Relaxed structures from a DFT study of Cd on Al's site at the I1 stacking fault on (0001) in AlN (P63mc)

They can include metastable forms and reference structures, such as a clean host or a free molecule. Learned potentials proposed many of the starting structures, and made any amorphous part.

A guest at one site (Al131CdN132, charge -1), relaxed in r2SCAN:
264
Lattice="9.3213 -5.3817 0 0 10.7633 0 -1.5536 0.8969 27.4203" pbc="T T T"
N 4.66 -2.69 1.868
N 7.769 -2.691 1.869
N 0.001 0.001 1.869
N 3.107 0.001 1.869
N 6.214 0.001 1.868
N 1.554 2.691 1.869
N 4.661 2.691 1.869
N 7.769 2.691 1.868
N 0 5.382 1.868
N 3.108 5.381 1.868
N 6.215 5.383 1.868
N 1.554 8.074 1.869
Al 7.769 -4.485 2.466
Al 3.108 -1.793 2.466
Al 6.214 -1.793 2.463
Al 1.554 0.897 2.467
Al 4.661 0.897 2.466
Al 7.768 0.897 2.464
Al 0.001 3.588 2.466
Al 3.107 3.588 2.466
Al 6.215 3.588 2.463
Al 1.554 6.279 2.463
Al 4.661 6.279 2.464
Al 0 8.97 2.466
N 7.769 -4.485 4.358
N 3.108 -1.793 4.358
N 6.214 -1.793 4.353
N 1.554 0.897 4.358
N 4.661 0.897 4.358
N 7.768 0.897 4.355
N 0.001 3.588 4.358
N 3.107 3.588 4.358
N 6.215 3.588 4.353
N 1.554 6.279 4.353
N 4.661 6.279 4.355
N 0 8.97 4.358
Al 4.663 -2.691 4.956
Al 7.767 -2.69 4.955
Al 0.001 0.001 4.961
Al 3.107 0.001 4.961
Al 6.216 -0.001 4.956
Al 1.554 2.69 4.961
Al 4.663 2.692 4.955
Al 7.767 2.691 4.956
Al 0.001 5.384 4.956
Al 3.107 5.384 4.956
Al 6.214 5.381 4.956
Al 1.554 8.071 4.955
N 4.664 -2.692 6.845
N 7.764 -2.688 6.841
N 6.217 -0.002 6.845
N 4.665 2.694 6.841
N 7.765 2.69 6.845
N 0.001 5.385 6.845
N 3.107 5.385 6.845
N 6.212 5.38 6.845
N 1.554 8.069 6.841
N 0.001 0.001 6.852
N 3.107 0.001 6.852
N 1.554 2.691 6.852
Al 7.763 -4.481 7.445
Al 4.666 0.901 7.445
Al -0.005 3.591 7.445
Al 3.113 3.591 7.445
Al 0.001 8.964 7.445
Al 3.107 8.964 7.445
Al 6.213 -1.793 7.455
Al 1.554 0.897 7.468
Al 7.768 0.897 7.452
Al 6.216 3.589 7.455
Al 1.554 6.278 7.455
Al 4.661 6.279 7.452
N 7.753 -4.475 9.325
N 6.21 -1.791 9.348
N 4.676 0.906 9.325
N 7.768 0.897 9.34
N -0.015 3.597 9.325
N 3.123 3.597 9.325
N 6.219 3.591 9.348
N 1.554 6.274 9.348
N 4.661 6.279 9.34
N 0.001 8.952 9.325
N 3.107 8.952 9.325
N 1.554 0.897 9.364
Al 7.769 -2.691 9.944
Al 3.133 -0.014 9.938
Al 1.554 2.721 9.938
Al 4.661 2.691 9.944
Al 1.554 8.073 9.944
Al -0.025 10.749 9.938
Al 6.217 0.003 9.952
Al 7.769 2.688 9.952
Al -0.003 5.383 9.952
Al 3.111 5.383 9.952
Al 6.213 5.385 9.952
Al 4.66 8.07 9.952
N 7.77 -2.691 11.845
N 3.319 -0.122 11.77
N 6.251 -0.005 11.848
N 4.66 2.69 11.845
N 7.745 2.663 11.848
N 1.554 2.936 11.769
N -0.013 5.416 11.848
N 3.121 5.416 11.848
N 6.178 5.376 11.848
N 4.684 8.045 11.848
N 1.554 8.075 11.845
N -0.211 10.642 11.769
Al 6.217 -1.795 12.436
Al 4.693 0.888 12.437
Al 7.768 0.897 12.449
Al -0.007 3.62 12.437
Al 3.115 3.62 12.437
Al 6.213 3.587 12.436
Al 1.554 6.281 12.436
Al 4.661 6.279 12.449
Al 7.737 6.269 12.437
Al -0.024 8.947 12.437
Al 3.132 8.947 12.437
Cd 1.554 0.897 12.497
N 7.763 -4.479 14.364
N 6.21 -1.791 14.359
N 4.666 0.903 14.364
N 7.768 0.897 14.367
N -0.007 3.59 14.364
N 3.115 3.59 14.364
N 6.219 3.591 14.359
N 1.554 6.274 14.359
N 4.661 6.279 14.367
N 0.003 8.963 14.364
N 3.106 8.963 14.364
N 1.554 0.897 14.691
Al 6.212 -3.585 14.96
Al 4.654 -0.893 14.956
Al 7.765 -0.896 14.96
Al -0.016 1.804 15.005
Al 3.124 1.804 15.005
Al 6.217 1.797 14.96
Al 1.554 4.477 14.956
Al 4.665 4.486 14.96
Al 7.775 4.489 14.956
Al 0.002 7.172 14.96
Al 3.107 7.172 14.96
Al 1.554 9.847 15.005
N 6.209 -3.585 16.866
N 4.659 -0.896 16.866
N 7.763 -0.893 16.866
N -0.033 1.814 16.91
N 3.141 1.814 16.91
N 6.221 1.797 16.866
N 1.554 4.483 16.866
N 4.666 4.489 16.866
N 7.77 4.486 16.866
N 0 7.17 16.866
N 3.109 7.17 16.866
N 1.554 9.828 16.91
Al 6.213 -1.793 17.447
Al 1.554 0.897 17.392
Al 7.768 0.897 17.447
Al 6.216 3.589 17.447
Al 1.554 6.277 17.447
Al 4.661 6.279 17.447
Al 4.672 0.898 17.461
Al -0.005 3.598 17.461
Al 3.113 3.597 17.461
Al 7.757 6.279 17.461
Al -0.005 8.96 17.461
Al 3.113 8.96 17.461
N 1.554 0.897 19.33
N 3.115 -1.798 19.361
N 6.216 -1.795 19.352
N 4.669 0.893 19.361
N 7.768 0.897 19.352
N 0 3.597 19.361
N 3.108 3.597 19.361
N 6.213 3.587 19.352
N 1.554 6.281 19.352
N 4.661 6.279 19.352
N 7.761 6.275 19.361
N -0.007 8.965 19.361
Al 6.213 -3.587 19.938
Al 1.554 -0.892 19.919
Al 4.665 -0.899 19.94
Al 7.767 -0.895 19.938
Al 0.004 1.792 19.919
Al 3.104 1.792 19.919
Al 6.217 1.795 19.938
Al 1.554 4.489 19.94
Al 4.663 4.486 19.938
Al 7.765 4.483 19.94
Al 0 7.174 19.938
Al 3.108 7.174 19.938
N 6.213 -3.586 21.838
N 1.554 -0.896 21.828
N 4.662 -0.897 21.839
N 7.767 -0.896 21.838
N 0.001 1.794 21.828
N 3.107 1.794 21.828
N 6.216 1.795 21.838
N 1.554 4.487 21.839
N 4.663 4.486 21.838
N 7.767 4.484 21.839
N 0.001 7.174 21.838
N 3.107 7.174 21.838
Al 7.77 -4.483 22.417
Al 3.106 -1.793 22.417
Al 6.214 -1.793 22.424
Al 1.554 0.897 22.413
Al 4.66 0.898 22.417
Al 7.768 0.897 22.423
Al 0 3.586 22.417
Al 3.108 3.586 22.417
Al 6.215 3.588 22.424
Al 1.554 6.279 22.424
Al 4.661 6.279 22.423
Al 0.002 8.971 22.417
N 7.769 -4.484 24.317
N 3.107 -1.793 24.317
N 6.215 -1.794 24.321
N 1.554 0.897 24.315
N 4.661 0.898 24.317
N 7.768 0.897 24.321
N 0 3.587 24.317
N 3.108 3.587 24.317
N 6.215 3.588 24.321
N 1.554 6.279 24.321
N 4.661 6.279 24.321
N 0.001 8.97 24.317
Al 6.216 -3.588 24.907
Al 1.554 -0.896 24.905
Al 4.66 -0.896 24.906
Al 7.769 -0.897 24.907
Al 0.001 1.794 24.905
Al 3.107 1.794 24.905
Al 6.214 1.794 24.907
Al 1.554 4.484 24.906
Al 4.66 4.485 24.907
Al 7.769 4.486 24.906
Al 0.001 7.177 24.907
Al 3.108 7.177 24.907
N 6.215 -3.588 26.804
N 1.554 -0.896 26.802
N 4.661 -0.896 26.803
N 7.769 -0.897 26.804
N 0.001 1.794 26.802
N 3.107 1.794 26.802
N 6.214 1.794 26.803
N 1.554 4.485 26.803
N 4.661 4.485 26.804
N 7.769 4.485 26.803
N 0 7.177 26.804
N 3.108 7.176 26.803
Al 3.107 -1.793 27.395
Al 6.215 -1.794 27.395
Al -1.552 0.897 27.396
Al 1.554 0.897 27.395
Al 4.661 0.898 27.395
Al 7.768 0.897 27.395
Al 0.001 3.588 27.396
Al 3.107 3.588 27.395
Al 6.215 3.588 27.395
Al 1.554 6.279 27.395
Al 4.661 6.279 27.395
Al 0.001 8.971 27.395

A guest at one site (Al131CdN132, charge -1), relaxed in r2SCAN:
264
Lattice="9.3213 -5.3817 0 0 10.7633 0 -1.5536 0.8969 27.4203" pbc="T T T"
N 4.661 -2.691 1.874
N 7.769 -2.691 1.874
N 0.001 0 1.873
N 3.107 0 1.873
N 6.215 0 1.874
N 1.554 2.69 1.873
N 4.661 2.69 1.874
N 7.769 2.691 1.874
N 0.001 5.381 1.874
N 3.108 5.381 1.874
N 6.215 5.382 1.874
N 1.554 8.073 1.874
Al 7.769 -4.485 2.467
Al 3.108 -1.794 2.466
Al 6.215 -1.794 2.466
Al 1.554 0.897 2.467
Al 4.661 0.897 2.466
Al 7.769 0.897 2.466
Al 0.001 3.587 2.467
Al 3.107 3.587 2.466
Al 6.215 3.588 2.466
Al 1.554 6.278 2.466
Al 4.661 6.278 2.466
Al 0.001 8.97 2.466
N 7.769 -4.485 4.362
N 3.108 -1.794 4.36
N 6.216 -1.795 4.36
N 1.554 0.897 4.362
N 4.661 0.896 4.36
N 7.769 0.897 4.361
N 0.001 3.587 4.362
N 3.107 3.587 4.36
N 6.215 3.588 4.36
N 1.554 6.279 4.36
N 4.661 6.278 4.361
N 0.001 8.97 4.36
Al 4.662 -2.691 4.956
Al 7.768 -2.691 4.959
Al 0.001 0 4.959
Al 3.108 0 4.958
Al 6.215 -0.001 4.956
Al 1.554 2.69 4.959
Al 4.661 2.691 4.956
Al 7.769 2.691 4.956
Al 0.001 5.381 4.958
Al 3.107 5.381 4.956
Al 6.215 5.381 4.958
Al 1.554 8.073 4.956
N 4.663 -2.691 6.847
N 6.216 -0.001 6.847
N 4.66 2.69 6.847
N 7.769 2.692 6.847
N 3.107 5.38 6.847
N 1.554 8.073 6.847
N 7.768 -2.691 6.851
N 0.001 0 6.851
N 3.109 -0.001 6.851
N 1.554 2.69 6.851
N 0.001 5.382 6.851
N 6.214 5.381 6.851
Al 4.664 0.897 7.448
Al 7.767 0.899 7.448
Al 6.214 3.585 7.448
Al 1.556 6.28 7.448
Al 4.659 6.279 7.448
Al 3.109 8.966 7.448
Al 7.768 -4.485 7.452
Al 6.215 -1.794 7.452
Al 1.554 0.896 7.452
Al 0.001 3.588 7.452
Al 3.108 3.587 7.452
Al 0.001 8.969 7.452
N 6.215 -1.794 9.342
N 1.557 0.895 9.342
N 4.668 0.897 9.336
N 7.764 0.902 9.336
N 0.001 3.59 9.341
N 3.108 3.587 9.342
N 6.212 3.581 9.336
N 1.558 6.284 9.336
N 4.655 6.279 9.336
N 7.766 6.277 9.341
N 0.001 8.969 9.342
N 3.11 8.963 9.336
Al 7.769 -2.692 9.948
Al 0.001 0 9.948
Al 3.118 -0.006 9.932
Al 6.218 -0.001 9.948
Al 1.554 2.69 9.948
Al 4.659 2.688 9.948
Al 7.767 2.694 9.948
Al 0.001 5.393 9.932
Al 3.104 5.381 9.948
Al 6.205 5.375 9.932
Al 1.556 8.075 9.948
Al 4.663 8.069 9.948
N 7.771 -2.693 11.835
N 0.001 0.003 11.835
N 3.137 -0.017 11.805
N 6.226 -0.003 11.842
N 1.551 2.689 11.835
N 4.653 2.682 11.841
N 7.765 2.702 11.841
N 0.001 5.415 11.805
N 3.096 5.378 11.841
N 6.185 5.364 11.805
N 1.557 8.083 11.841
N 4.669 8.064 11.841
Al 3.119 -1.795 12.444
Al 6.225 -1.8 12.449
Al 1.582 0.88 12.423
Al 4.667 0.887 12.444
Al 7.774 0.907 12.444
Al 0.001 3.62 12.424
Al 3.097 3.581 12.449
Al 6.203 3.587 12.444
Al 1.549 6.288 12.444
Al 4.655 6.268 12.444
Al 7.74 6.262 12.423
Al 0.001 8.981 12.449
N 1.77 0.772 14.261
N 0.001 3.836 14.261
N 7.553 6.153 14.26
N 6.221 -1.798 14.359
N 4.7 0.884 14.353
N 7.76 0.936 14.353
N 3.101 3.583 14.359
N 6.185 3.56 14.353
N 1.562 6.318 14.353
N 4.623 6.265 14.353
N 3.138 8.942 14.353
N 0.001 8.976 14.359
Al 1.586 -0.915 14.95
Al 7.769 -0.861 14.95
Al 3.139 1.775 14.95
Al 1.554 4.52 14.95
Al 7.737 4.466 14.95
Al 6.184 7.157 14.95
Al 4.67 -0.903 14.957
Cd 0 1.793 14.951
Al 6.215 1.793 14.961
Al 4.653 4.479 14.957
Al 0.001 7.185 14.957
Al 3.108 7.175 14.961
N 1.56 -0.899 16.863
N 4.665 -0.9 16.864
N 7.771 -0.892 16.863
N 3.112 1.788 16.863
N 6.215 1.793 16.867
N 1.552 4.49 16.863
N 4.657 4.482 16.864
N 7.762 4.483 16.863
N 0.001 7.179 16.864
N 3.108 7.175 16.867
N 6.211 7.17 16.863
N 0 1.793 17.152
Al 3.11 -1.795 17.449
Al 6.223 -1.799 17.443
Al 4.663 0.894 17.449
Al 7.769 0.899 17.449
Al 3.1 3.583 17.443
Al 6.212 3.586 17.449
Al 1.553 6.281 17.449
Al 4.659 6.276 17.449
Al 0.001 8.978 17.443
Al 1.566 0.89 17.489
Al 0.001 3.601 17.489
Al 7.757 6.271 17.489
N 6.217 -1.796 19.354
N 1.584 0.879 19.396
N 4.667 0.895 19.355
N 7.767 0.902 19.355
N 0.001 3.622 19.396
N 3.106 3.586 19.354
N 6.211 3.583 19.355
N 1.555 6.283 19.355
N 4.656 6.276 19.355
N 7.738 6.261 19.396
N 0.001 8.971 19.354
N 3.112 8.965 19.355
Al 4.663 -0.898 19.935
Al 7.764 -0.889 19.949
Al 0.001 1.793 19.889
Al 3.117 1.793 19.949
Al 6.215 1.793 19.937
Al 1.559 4.493 19.949
Al 4.66 4.483 19.935
Al 7.763 4.476 19.949
Al 0.001 7.177 19.935
Al 3.108 7.175 19.937
Al 6.205 7.175 19.949
Al 1.559 9.858 19.949
N 4.66 -0.897 21.841
N 0.001 1.793 21.823
N 6.215 1.793 21.842
N 4.663 4.485 21.841
N 7.768 4.476 21.85
N 0.001 7.173 21.841
N 3.108 7.175 21.842
N 6.208 -3.584 21.85
N 7.762 -0.893 21.85
N 3.115 1.797 21.85
N 1.561 4.488 21.85
N 1.554 9.858 21.85
Al 7.772 -4.483 22.41
Al 3.109 -1.796 22.427
Al 6.212 -1.793 22.429
Al 1.551 0.898 22.41
Al 4.663 0.896 22.427
Al 7.768 0.898 22.427
Al 0.001 3.584 22.41
Al 3.111 3.589 22.429
Al 6.213 3.586 22.427
Al 1.555 6.28 22.427
Al 4.66 6.278 22.427
Al 0.001 8.966 22.429
N 7.769 -4.485 24.319
N 3.109 -1.795 24.328
N 6.214 -1.794 24.329
N 1.554 0.897 24.319
N 4.663 0.895 24.328
N 7.769 0.898 24.328
N 0.001 3.587 24.319
N 3.109 3.588 24.329
N 6.213 3.587 24.328
N 1.554 6.28 24.328
N 4.66 6.277 24.328
N 0.001 8.968 24.329
Al 6.216 -3.589 24.907
Al 1.554 -0.896 24.907
Al 4.662 -0.897 24.913
Al 7.77 -0.898 24.907
Al 0.001 1.794 24.904
Al 3.106 1.792 24.907
Al 6.215 1.794 24.913
Al 1.553 4.484 24.907
Al 4.661 4.484 24.913
Al 7.768 4.486 24.907
Al 0.001 7.176 24.913
Al 3.108 7.175 24.913
N 6.215 -3.589 26.808
N 1.554 -0.897 26.808
N 4.661 -0.897 26.812
N 7.769 -0.897 26.808
N 0.001 1.794 26.806
N 3.107 1.793 26.808
N 6.215 1.794 26.811
N 1.554 4.484 26.808
N 4.661 4.484 26.812
N 7.768 4.485 26.808
N 0.001 7.175 26.812
N 3.108 7.175 26.811
Al 3.107 -1.794 27.398
Al 6.216 -1.795 27.397
Al -1.552 0.897 27.396
Al 1.554 0.897 27.396
Al 4.661 0.897 27.398
Al 0.001 3.587 27.396
Al 3.107 3.587 27.396
Al 6.215 3.588 27.398
Al -1.553 6.277 27.398
Al 1.554 6.278 27.398
Al 4.662 6.279 27.398
Al 0.001 8.97 27.396

A guest at one site (Al131CdN132, charge -1), relaxed in r2SCAN:
264
Lattice="9.3213 -5.3817 0 0 10.7633 0 -1.5536 0.8969 27.4203" pbc="T T T"
N 4.661 -2.691 1.864
N 7.768 -2.69 1.867
N 0.001 0 1.867
N 3.107 0 1.867
N 6.215 0 1.862
N 1.554 2.691 1.867
N 4.661 2.691 1.867
N 7.768 2.691 1.864
N -0.001 5.381 1.867
N 3.108 5.381 1.867
N 6.214 5.381 1.862
N 1.554 8.073 1.862
Al 6.213 -1.793 2.466
Al 1.554 0.898 2.47
Al 4.663 0.896 2.464
Al 7.766 0.897 2.466
Al 0.001 3.587 2.47
Al 3.107 3.587 2.47
Al 6.216 3.589 2.466
Al 1.554 6.281 2.464
Al 4.662 6.279 2.466
Al 7.766 6.277 2.464
Al 0.001 8.968 2.466
Al 3.107 8.968 2.466
N 4.665 0.894 4.349
N 1.554 6.283 4.349
N 7.764 6.276 4.349
N 6.211 -1.792 4.353
N 1.554 0.896 4.36
N 7.764 0.898 4.353
N 0 3.588 4.36
N 3.107 3.588 4.36
N 6.217 3.59 4.353
N 4.664 6.28 4.353
N 0.001 8.965 4.353
N 3.107 8.965 4.353
Al 4.661 -2.691 4.963
Al 7.762 -2.695 4.953
Al 3.113 -0.003 4.953
Al 6.215 -0.001 4.965
Al 1.554 2.691 4.974
Al 4.667 2.687 4.953
Al 7.768 2.691 4.963
Al 0 5.388 4.953
Al 3.107 5.388 4.953
Al 6.213 5.381 4.965
Al 1.554 8.073 4.965
Al -0.006 10.76 4.953
N 7.751 -2.701 6.832
N 3.124 -0.009 6.832
N 4.677 2.681 6.832
N 0 5.401 6.832
N 3.107 5.401 6.832
N -0.017 10.754 6.832
N 4.661 -2.691 6.85
N 6.218 -0.002 6.858
N 1.554 2.691 6.866
N 7.768 2.691 6.85
N 6.211 5.379 6.858
N 1.554 8.077 6.858
Al 1.554 0.866 7.44
Al -0.026 3.603 7.44
Al 3.134 3.603 7.44
Al 7.769 -4.484 7.455
Al 3.11 -1.794 7.462
Al 6.212 -1.797 7.462
Al 4.659 0.898 7.455
Al 7.769 0.9 7.462
Al 6.216 3.585 7.462
Al 1.554 6.277 7.455
Al 4.66 6.281 7.462
Al -0.003 8.969 7.462
N 1.554 0.646 9.265
N -0.218 3.713 9.265
N 3.325 3.713 9.265
N 7.774 -4.481 9.357
N 6.176 -1.786 9.358
N 4.655 0.9 9.357
N 7.742 0.926 9.358
N 6.252 3.595 9.358
N 1.554 6.272 9.357
N 4.686 6.308 9.358
N -0.012 8.933 9.358
N 3.12 8.933 9.358
Al 7.738 -2.674 9.945
Al 3.108 -0.034 9.945
Al 6.209 0.003 9.944
Al 4.69 2.707 9.945
Al -0.029 5.399 9.945
Al 3.136 5.399 9.945
Al 6.22 5.385 9.944
Al 1.554 8.066 9.944
Al 0 10.729 9.945
Al 4.661 -2.691 9.959
Cd 1.554 2.691 9.969
Al 7.768 2.691 9.959
N 4.661 -2.691 11.865
N 7.765 -2.685 11.86
N 3.104 -0.006 11.86
N 6.209 0.003 11.854
N 4.664 2.696 11.86
N 7.768 2.691 11.865
N -0.006 5.381 11.86
N 3.114 5.381 11.86
N 6.219 5.384 11.854
N 1.554 8.067 11.854
N 0.003 10.758 11.86
N 1.554 2.691 12.141
Al 7.775 -4.48 12.436
Al 6.213 -1.79 12.444
Al 4.653 0.901 12.436
Al 7.763 0.896 12.444
Al 6.216 3.592 12.444
Al 1.553 6.27 12.436
Al 4.665 6.278 12.444
Al 0.003 8.966 12.444
Al 3.104 8.966 12.444
Al 1.554 0.887 12.491
Al -0.009 3.593 12.491
Al 3.116 3.593 12.492
N 7.772 -4.483 14.361
N 6.209 -1.789 14.365
N 1.554 0.87 14.414
N 4.657 0.899 14.361
N 7.761 0.899 14.365
N -0.023 3.601 14.414
N 3.13 3.601 14.414
N 6.219 3.593 14.365
N 1.554 6.274 14.361
N 4.668 6.28 14.365
N 0.002 8.962 14.365
N 3.105 8.962 14.365
Al 6.219 -3.583 14.956
Al 4.654 -0.895 14.956
Al 7.754 -0.889 14.976
Al 0.003 1.795 14.968
Al 3.105 1.795 14.968
Al 6.21 1.798 14.956
Al 1.554 4.482 14.968
Al 4.675 4.493 14.977
Al 7.774 4.486 14.956
Al -0.002 7.169 14.956
Al 3.109 7.169 14.956
Al 1.554 9.85 14.977
N 6.216 -3.585 16.862
N 4.658 -0.897 16.862
N 7.758 -0.892 16.876
N -0.002 1.793 16.872
N 3.109 1.793 16.872
N 6.213 1.796 16.862
N 1.554 4.487 16.872
N 4.67 4.49 16.876
N 7.771 4.485 16.862
N -0.001 7.173 16.862
N 3.109 7.173 16.862
N 1.554 9.855 16.876
Al 7.768 -4.485 17.446
Al 6.21 -1.793 17.448
Al 1.554 0.893 17.443
Al 4.661 0.897 17.446
Al 7.765 0.9 17.448
Al -0.003 3.589 17.443
Al 3.11 3.589 17.443
Al 6.219 3.589 17.448
Al 1.554 6.279 17.446
Al 4.664 6.282 17.448
Al -0.001 8.965 17.448
Al 3.109 8.965 17.448
N 3.109 -1.795 19.349
N 6.212 -1.795 19.349
N 1.554 0.896 19.346
N 4.662 0.896 19.348
N 7.767 0.899 19.349
N -0.001 3.588 19.346
N 3.108 3.588 19.346
N 6.216 3.587 19.349
N 1.554 6.28 19.348
N 4.661 6.281 19.349
N 7.766 6.278 19.348
N -0.001 8.968 19.349
Al 6.214 -3.588 19.933
Al 1.554 -0.898 19.93
Al 4.661 -0.897 19.933
Al 7.767 -0.897 19.93
Al 0 1.794 19.928
Al 3.107 1.794 19.928
Al 6.214 1.794 19.933
Al 1.554 4.484 19.928
Al 4.661 4.485 19.93
Al 7.768 4.485 19.933
Al 0 7.175 19.933
Al 3.107 7.175 19.933
N 6.214 -3.588 21.831
N 1.554 -0.898 21.829
N 4.661 -0.897 21.831
N 7.767 -0.897 21.829
N 0 1.794 21.828
N 3.107 1.794 21.828
N 6.214 1.794 21.831
N 1.554 4.485 21.828
N 4.661 4.485 21.829
N 7.768 4.485 21.831
N 0 7.175 21.831
N 3.107 7.175 21.831
Al 7.769 -4.484 22.418
Al 3.107 -1.794 22.418
Al 6.215 -1.794 22.418
Al 1.554 0.897 22.416
Al 4.66 0.897 22.418
Al 7.768 0.896 22.418
Al 0 3.588 22.416
Al 3.107 3.588 22.416
Al 6.214 3.588 22.418
Al 1.554 6.278 22.418
Al 4.661 6.278 22.418
Al 0 8.969 22.418
N 7.768 -4.484 24.314
N 3.107 -1.794 24.314
N 6.215 -1.794 24.314
N 1.553 0.897 24.312
N 4.66 0.897 24.314
N 7.768 0.897 24.314
N 0 3.588 24.313
N 3.107 3.588 24.312
N 6.214 3.588 24.313
N 1.553 6.278 24.314
N 4.661 6.278 24.314
N 0 8.969 24.314
Al 6.215 -3.588 24.906
Al 1.554 -0.897 24.905
Al 4.661 -0.897 24.905
Al 7.768 -0.897 24.906
Al 0 1.794 24.906
Al 3.107 1.794 24.906
Al 6.214 1.794 24.905
Al 1.554 4.484 24.906
Al 4.66 4.484 24.905
Al 7.768 4.485 24.905
Al 0 7.175 24.906
Al 3.107 7.175 24.905
N 6.215 -3.588 26.799
N 1.554 -0.896 26.798
N 4.661 -0.897 26.798
N 7.768 -0.897 26.799
N 0 1.794 26.799
N 3.107 1.794 26.799
N 6.215 1.794 26.798
N 1.553 4.484 26.799
N 4.66 4.484 26.798
N 7.768 4.485 26.798
N 0 7.175 26.799
N 3.107 7.175 26.798
Al 3.107 -1.794 27.395
Al 6.214 -1.794 27.396
Al -1.553 0.897 27.396
Al 1.553 0.897 27.396
Al 4.661 0.897 27.393
Al 7.768 0.896 27.396
Al 0 3.588 27.397
Al 3.107 3.588 27.396
Al 6.214 3.588 27.395
Al 1.554 6.278 27.396
Al 4.66 6.278 27.394
Al 0 8.97 27.394
